Relaxed surfaces of YPt2Si (Pnma)

Miller indices refer to the conventional cell with roughly a = 7.3 Å, b = 7.0 Å, c = 5.5 Å. A slab's termination, or an adsorbate's site, needn't be the most stable one. Unless it was free, the lattice is the bulk crystal's, which may come from another functional.

A (101) slab with H added as an adsorbate (1 H, 16 Pt, 8 Si and 8 Y atoms), relaxed in r2SCAN with the first 17 atoms held:
33
Lattice="6.9267 0 0 0 9.1543 0 0 0 23.1324" pbc="T T F"
Y 5.195 7.411 6.533
Y 1.732 2.95 6.78
Pt 3.849 0.822 7.082
Pt 6.541 0.822 7.082
Si 1.732 5.874 7.174
Si 5.195 2.797 7.74
Pt 3.81 4.853 7.752
Pt 6.58 4.853 7.752
Si 1.732 0.291 7.953
Pt 0.346 7.517 8.505
Pt 3.118 7.517 8.505
Pt 0.358 2.468 9.321
Pt 3.105 2.468 9.321
Si 5.195 6.517 9.269
Y 5.195 0.352 9.668
Y 1.732 5.18 10.005
Y 5.195 3.974 10.628
Y 1.742 8.809 10.944
Pt 3.79 6.603 11.29
Si 1.777 2.633 11.366
Pt 6.529 6.852 11.415
Pt 3.841 1.598 12.126
Pt 6.602 1.665 12.084
Si 5.306 8.83 12.649
Pt 0.365 4.321 12.844
Pt 3.131 4.253 12.928
Si 1.769 6.35 12.877
Si 5.231 3.26 13.456
Pt 3.131 8.327 13.462
Pt 0.388 8.259 13.732
Y 5.159 6.178 13.882
Y 1.713 1.702 14.088
H 0.369 9.067 15.154

A (101) slab with H added as an adsorbate (1 H, 16 Pt, 8 Si and 8 Y atoms), relaxed in r2SCAN with the first 17 atoms held:
33
Lattice="6.9267 0 0 0 9.1543 0 0 0 23.1324" pbc="T T F"
Y 5.195 7.411 6.533
Y 1.732 2.95 6.78
Pt 3.849 0.822 7.082
Pt 6.541 0.822 7.082
Si 1.732 5.874 7.174
Si 5.195 2.797 7.74
Pt 3.81 4.853 7.752
Pt 6.58 4.853 7.752
Si 1.732 0.291 7.953
Pt 0.346 7.517 8.505
Pt 3.118 7.517 8.505
Pt 0.358 2.468 9.321
Pt 3.105 2.468 9.321
Si 5.195 6.517 9.269
Y 5.195 0.352 9.668
Y 1.732 5.18 10.005
Y 5.195 3.974 10.628
Y 1.732 8.798 10.972
Pt 3.823 6.681 11.301
Pt 6.567 6.681 11.301
Si 1.732 2.634 11.352
Pt 3.81 1.634 12.083
Pt 6.58 1.634 12.083
Si 5.195 8.892 12.711
Pt 0.352 4.267 12.908
Pt 3.111 4.267 12.908
Si 1.732 6.327 12.884
Pt 0.391 8.327 13.539
Pt 3.073 8.327 13.539
Si 5.195 3.159 13.563
Y 5.195 6.187 13.809
Y 1.732 1.766 14.092
H 5.195 2.65 14.993

A (101) slab (16 Pt, 8 Si and 8 Y atoms), relaxed in r2SCAN with the first 17 atoms held:
32
Lattice="6.9267 0 0 0 9.1543 0 0 0 23.1324" pbc="T T F"
Y 5.195 7.411 6.533
Y 1.732 2.95 6.78
Pt 3.849 0.822 7.082
Pt 6.541 0.822 7.082
Si 1.732 5.874 7.174
Si 5.195 2.797 7.74
Pt 3.81 4.853 7.752
Pt 6.58 4.853 7.752
Si 1.732 0.291 7.953
Pt 0.346 7.517 8.505
Pt 3.118 7.517 8.505
Pt 0.358 2.468 9.321
Pt 3.105 2.468 9.321
Si 5.195 6.517 9.269
Y 5.195 0.352 9.668
Y 1.732 5.18 10.005
Y 5.195 3.974 10.628
Y 1.732 8.795 10.97
Pt 3.824 6.679 11.315
Pt 6.566 6.679 11.315
Si 1.732 2.633 11.365
Pt 3.81 1.63 12.122
Pt 6.58 1.63 12.122
Si 5.195 8.856 12.695
Pt 0.346 4.291 12.884
Pt 3.117 4.291 12.884
Si 1.732 6.348 12.892
Si 5.195 3.27 13.454
Pt 0.386 8.322 13.556
Pt 3.077 8.322 13.556
Y 5.195 6.199 13.86
Y 1.732 1.728 14.097

A (101) slab with O2H added as an adsorbate (1 H, 2 O, 16 Pt, 8 Si and 8 Y atoms), relaxed in r2SCAN with the first 17 atoms held:
35
Lattice="6.9267 0 0 0 9.1543 0 0 0 23.1324" pbc="T T F"
Y 5.195 7.411 6.533
Y 1.732 2.95 6.78
Pt 3.849 0.822 7.082
Pt 6.541 0.822 7.082
Si 1.732 5.874 7.174
Si 5.195 2.797 7.74
Pt 3.81 4.853 7.752
Pt 6.58 4.853 7.752
Si 1.732 0.291 7.953
Pt 0.346 7.517 8.505
Pt 3.118 7.517 8.505
Pt 0.358 2.468 9.321
Pt 3.105 2.468 9.321
Si 5.195 6.517 9.269
Y 5.195 0.352 9.668
Y 1.732 5.18 10.005
Y 5.195 3.974 10.628
Y 1.759 8.806 10.983
Pt 3.845 6.697 11.334
Pt 6.589 6.68 11.287
Si 1.761 2.626 11.394
Pt 6.564 1.603 11.976
Pt 3.805 1.668 12.201
Si 5.151 8.844 12.632
Pt 0.422 4.287 12.809
Si 1.79 6.345 12.891
Pt 3.207 4.283 13.008
Si 5.307 3.177 13.515
Pt 0.351 8.33 13.514
Pt 3.041 8.357 13.574
Y 5.221 6.205 13.846
Y 1.418 1.817 14.225
O 6 2.55 14.986
H 5.049 0.829 15.121
O 5.094 1.563 15.77

A (101) slab with O2H added as an adsorbate (1 H, 2 O, 16 Pt, 8 Si and 8 Y atoms), relaxed in r2SCAN with the first 17 atoms held:
35
Lattice="6.9267 0 0 0 9.1543 0 0 0 23.1324" pbc="T T F"
Y 5.195 7.411 6.533
Y 1.732 2.95 6.78
Pt 3.849 0.822 7.082
Pt 6.541 0.822 7.082
Si 1.732 5.874 7.174
Si 5.195 2.797 7.74
Pt 3.81 4.853 7.752
Pt 6.58 4.853 7.752
Si 1.732 0.291 7.953
Pt 0.346 7.517 8.505
Pt 3.118 7.517 8.505
Pt 0.358 2.468 9.321
Pt 3.105 2.468 9.321
Si 5.195 6.517 9.269
Y 5.195 0.352 9.668
Y 1.732 5.18 10.005
Y 5.195 3.974 10.628
Y 1.727 8.816 10.979
Pt 3.827 6.683 11.297
Pt 6.569 6.683 11.302
Si 1.732 2.625 11.418
Pt 3.807 1.642 12.127
Pt 6.575 1.642 12.101
Si 5.203 8.891 12.715
Pt 0.341 4.305 12.846
Pt 3.122 4.31 12.837
Si 1.731 6.345 12.892
Si 5.195 3.289 13.421
Pt 0.39 8.31 13.543
Pt 3.069 8.318 13.515
Y 5.194 6.218 13.861
Y 1.747 1.795 14.378
O 0.7 1.749 16.432
O 2.155 1.995 16.448
H 0.635 0.869 16.829
